Relaxed point defects in PtO (P42/mmc)

Each is one defect in a periodic cell, named by the atoms that it adds and removes. Nearby atoms may have rearranged, and its site needn't be the most stable one. Unless it was free, the lattice is the bulk crystal's, which may come from another functional.

One interstitial He atom (HeO8Pt8), relaxed in r2SCAN with the lattice free:
17
Lattice="6.288 0 0 6.288 6.3934 -0.0002 -15.72 -15.9833 5.2408" pbc="T T T"
Pt 6.291 1.502 0.046
Pt 9.435 4.699 0.003
Pt 3.147 1.502 0.063
O -3.141 -3.25 1.327
O 0.003 -3.23 1.316
O 0.003 -0.158 1.316
O 3.147 -0.138 1.327
Pt -4.698 -6.596 2.645
Pt -1.585 -6.596 2.645
He 0.003 -4.891 2.645
Pt -1.585 -3.186 2.645
Pt 1.59 -3.186 2.645
O -9.429 -9.644 3.963
O -6.285 -9.624 3.974
O -6.285 -6.551 3.974
O -3.141 -6.531 3.963
Pt -9.429 -11.284 5.227

One interstitial H atom (HO32Pt32), relaxed in r2SCAN with the lattice free:
65
Lattice="-6.2604 -6.2714 -5.2809 -6.2604 -6.2714 5.2809 -6.2604 6.2714 5.2809" pbc="T T T"
O -6.259 -6.27 -3.978
Pt -7.831 -6.275 -2.665
O -9.391 -9.404 -1.336
O -9.388 -6.269 -1.334
O -6.282 -6.282 -1.341
O -9.388 -3.134 -1.334
O -6.282 -3.121 -1.341
Pt -9.393 -7.839 -0.016
Pt -9.373 -4.701 -0.016
Pt -6.361 -4.701 -0.016
H -4.695 -4.701 -0.016
Pt -9.393 -1.564 -0.016
Pt -6.266 -1.556 -0.016
Pt -3.124 -1.556 -0.016
O -12.52 -9.404 1.303
O -9.391 -9.404 1.303
O -12.523 -6.269 1.302
O -9.388 -6.269 1.302
O -6.282 -6.282 1.308
O -12.523 -3.134 1.302
O -9.388 -3.134 1.302
O -6.282 -3.121 1.308
O -9.391 0.002 1.303
O -6.253 0.007 1.303
O -3.137 0.007 1.303
Pt -14.091 -9.399 2.616
Pt -10.955 -9.401 2.624
Pt -14.08 -6.275 2.633
Pt -10.955 -6.262 2.621
Pt -7.831 -6.275 2.633
Pt -14.08 -3.128 2.633
Pt -10.955 -3.141 2.621
Pt -7.831 -3.128 2.633
Pt -4.695 -3.13 2.624
Pt -10.955 -0.001 2.624
Pt -7.82 -0.004 2.616
Pt -4.695 0.01 2.627
O -15.652 -6.27 3.945
O -12.514 -6.265 3.945
O -9.397 -6.265 3.945
O -6.259 -6.27 3.945
O -12.514 -3.138 3.945
O -9.397 -3.138 3.945
O -6.259 -3.133 3.945
O -9.368 -0.011 3.94
O -6.263 0.002 3.947
O -6.263 3.138 3.947
O -9.368 3.151 3.94
Pt -15.652 -4.701 5.265
Pt -12.513 -4.701 5.265
Pt -9.398 -4.701 5.265
Pt -6.259 -4.701 5.265
Pt -12.526 -1.575 5.265
Pt -9.385 -1.575 5.265
Pt -6.258 -1.567 5.265
Pt -9.29 1.57 5.265
Pt -6.278 1.57 5.265
Pt -6.258 4.708 5.265
O -12.514 -3.138 6.584
O -9.397 -3.138 6.584
O -9.368 -0.011 6.589
O -9.368 3.151 6.589
Pt -14.08 -3.128 7.897
Pt -10.955 -3.141 7.908
Pt -10.955 -0.001 7.905

One interstitial F atom (FO32Pt32), relaxed in r2SCAN with the lattice free:
65
Lattice="-6.3006 -6.2529 -5.2835 -6.3006 -6.2529 5.2835 -6.3006 6.2529 5.2835" pbc="T T T"
Pt -7.906 -6.3 -2.674
Pt -4.73 -3.171 -2.617
O -9.474 -6.287 -1.335
O -6.402 -6.291 -1.339
O -9.474 -3.141 -1.335
O -6.402 -3.136 -1.339
Pt -12.583 -7.85 -0.007
Pt -9.477 -7.85 -0.007
Pt -12.576 -4.714 -0.007
Pt -9.484 -4.714 -0.007
Pt -6.723 -4.714 -0.007
Pt -12.583 -1.577 -0.007
Pt -9.477 -1.577 -0.007
Pt -6.335 -1.589 -0.007
Pt -3.124 -1.589 -0.007
O -12.601 -9.405 1.325
O -12.587 -6.287 1.32
O -9.474 -6.287 1.32
O -6.402 -6.291 1.324
O -12.587 -3.141 1.32
O -9.474 -3.141 1.32
O -6.402 -3.136 1.324
O -12.601 -0.022 1.325
O -9.46 -0.022 1.325
O -6.285 -0.025 1.304
O -3.175 -0.025 1.304
Pt -14.206 -9.38 2.61
Pt -11.03 -6.281 2.645
Pt -4.73 -3.171 2.602
Pt -11.03 -3.146 2.645
Pt -7.854 -0.047 2.61
Pt -4.73 -0.028 2.624
Pt -4.73 3.107 2.624
Pt -14.155 -6.3 2.659
Pt -7.905 -6.3 2.659
Pt -14.155 -3.128 2.659
Pt -7.905 -3.128 2.659
Pt -11.03 -0.004 2.666
O -15.76 -6.275 3.944
O -15.76 -3.152 3.944
O -6.3 -3.152 3.944
O -9.358 -0.038 3.945
O -6.286 -0.034 3.948
O -9.358 3.117 3.945
O -6.286 3.112 3.948
O -12.585 -6.278 3.965
O -9.475 -6.278 3.965
O -12.585 -3.15 3.965
O -9.475 -3.15 3.965
Pt -15.757 -4.714 5.276
Pt -12.581 -4.714 5.276
Pt -9.479 -4.714 5.276
Pt -6.304 -4.714 5.276
Pt -12.636 -1.585 5.276
Pt -9.425 -1.585 5.276
F -11.03 1.539 5.276
Pt -9.037 1.539 5.276
O -15.76 -3.152 6.609
O -12.585 -3.15 6.588
O -9.475 -3.15 6.588
O -9.358 -0.038 6.608
O -9.358 3.117 6.608
Pt -14.155 -3.128 7.893
Pt -11.03 -0.004 7.886
O -12.601 -0.022 9.227

One interstitial C atom (CO32Pt32), relaxed in r2SCAN with the lattice free:
65
Lattice="6.3143 6.3403 -5.2694 -6.2742 6.2504 -5.328 -6.2245 6.2448 5.2625" pbc="T T T"
O 0.005 12.561 -9.262
Pt -1.576 12.597 -7.973
Pt -1.546 9.419 -7.945
Pt 1.603 9.436 -7.905
O -3.138 9.474 -6.67
O -3.175 12.669 -6.704
O 0.022 9.437 -6.601
O 3.177 9.452 -6.599
O -0.012 12.597 -6.616
Pt -3.371 7.762 -5.399
Pt -3.011 11.144 -5.419
Pt 0.019 7.868 -5.285
Pt 3.17 7.88 -5.295
Pt 0.078 11.026 -5.295
Pt -6.186 14.065 -5.283
Pt -3.085 14.176 -5.307
Pt -6.17 17.222 -5.286
O -2.455 9.801 -4.08
O -3.201 6.207 -3.995
O -0.021 6.303 -3.973
O 3.137 6.322 -3.978
C -3.496 9.011 -4.035
O -6.28 9.332 -3.996
O 0.158 9.461 -3.952
O -6.213 12.491 -3.998
O -3.061 12.615 -3.995
O -6.173 15.65 -3.963
O -3.05 15.704 -3.954
Pt 1.575 3.174 -2.653
Pt -4.748 6.216 -2.653
Pt -1.596 6.275 -2.664
Pt 1.542 6.331 -2.671
Pt -7.818 9.368 -2.677
Pt -7.795 12.463 -2.712
Pt -4.652 12.525 -2.672
Pt -1.496 12.578 -2.654
Pt -1.569 3.124 -2.636
Pt -4.696 9.24 -2.642
Pt 1.702 9.433 -2.624
Pt -1.311 9.541 -2.529
O -9.364 12.367 -1.45
O -9.362 9.365 -1.359
O -6.248 12.52 -1.353
O 0.001 3.122 -1.322
O -3.152 6.257 -1.342
O -0.004 6.276 -1.322
O -6.337 9.408 -1.285
O -3.026 9.412 -1.331
O 0.075 12.526 -1.325
O -3.084 12.55 -1.35
O 0.186 9.385 -1.222
Pt -0.037 1.527 -0.01
Pt -3.118 4.684 -0.026
Pt 0.02 4.68 0.004
Pt -6.29 7.826 -0.01
Pt -3.08 7.833 -0.017
Pt -9.375 10.904 -0.043
Pt -6.275 10.97 -0.006
Pt -3.079 10.983 -0.021
O -3.091 3.11 1.29
O -3.099 6.242 1.287
O -6.241 6.25 1.297
O -6.238 9.388 1.31
O -3.061 9.412 1.302
Pt -4.668 6.194 2.604

One interstitial N atom (NO32Pt32, net moment 1 μB), relaxed in r2SCAN with the lattice free:
65
Lattice="6.3269 6.3459 -5.2922 -6.2615 6.2611 -5.3149 -6.2419 6.2431 5.2706" pbc="T T T"
O 0.057 12.609 -9.289
Pt -1.658 12.463 -8.069
Pt 1.628 9.472 -7.941
O -3.137 12.541 -6.652
O -3.094 9.413 -6.634
O 0.034 9.371 -6.616
O -0.401 12.113 -6.631
Pt -6.248 7.833 -5.314
Pt -3.047 7.837 -5.33
Pt 0.066 7.823 -5.296
Pt 3.171 7.936 -5.332
Pt -6.213 10.981 -5.304
Pt -3.087 10.98 -5.311
Pt -6.186 14.127 -5.303
Pt -3.035 14.136 -5.327
Pt -6.158 17.275 -5.323
Pt -0.044 10.851 -5.198
O -2.994 6.252 -4.052
O 3.087 6.372 -4.054
O 0.045 6.292 -3.976
O -6.198 9.41 -3.989
O -3.024 9.407 -3.989
O -6.197 12.553 -3.999
O -3.046 12.572 -4.006
O 0.103 12.565 -3.978
O -6.177 15.704 -3.991
O 0.127 9.333 -3.899
Pt -1.492 6.288 -2.66
Pt 1.576 6.312 -2.657
Pt -4.557 6.443 -2.73
Pt -7.759 9.392 -2.669
Pt -4.603 9.452 -2.68
Pt -7.769 12.538 -2.693
Pt -4.623 12.565 -2.694
Pt -1.475 12.592 -2.674
Pt -7.769 15.664 -2.686
Pt -1.558 3.182 -2.624
Pt 1.592 3.2 -2.623
Pt -1.462 9.402 -2.631
Pt 1.691 9.417 -2.62
O -9.326 9.355 -1.351
O -9.329 12.513 -1.379
O -6.196 12.537 -1.379
O -3.066 12.592 -1.379
O -3.133 3.163 -1.332
O 0.025 3.16 -1.303
O -3.03 6.329 -1.339
O 0.048 6.293 -1.304
N -5.781 6.71 -1.341
O -3.043 9.445 -1.341
O 0.104 9.423 -1.304
O -6.159 9.46 -1.343
Pt -9.306 10.931 -0.059
Pt -3.087 11.026 -0.052
Pt -3.097 4.729 -0.014
Pt -6.043 7.934 0.048
Pt -3.037 7.885 -0.003
Pt -6.2 10.998 -0.022
O -3.092 3.134 1.316
O -3.078 6.29 1.307
O -9.348 9.382 1.294
O -3.081 9.465 1.307
O -6.235 9.497 1.37
Pt -4.655 6.241 2.632
O -6.233 6.237 3.951
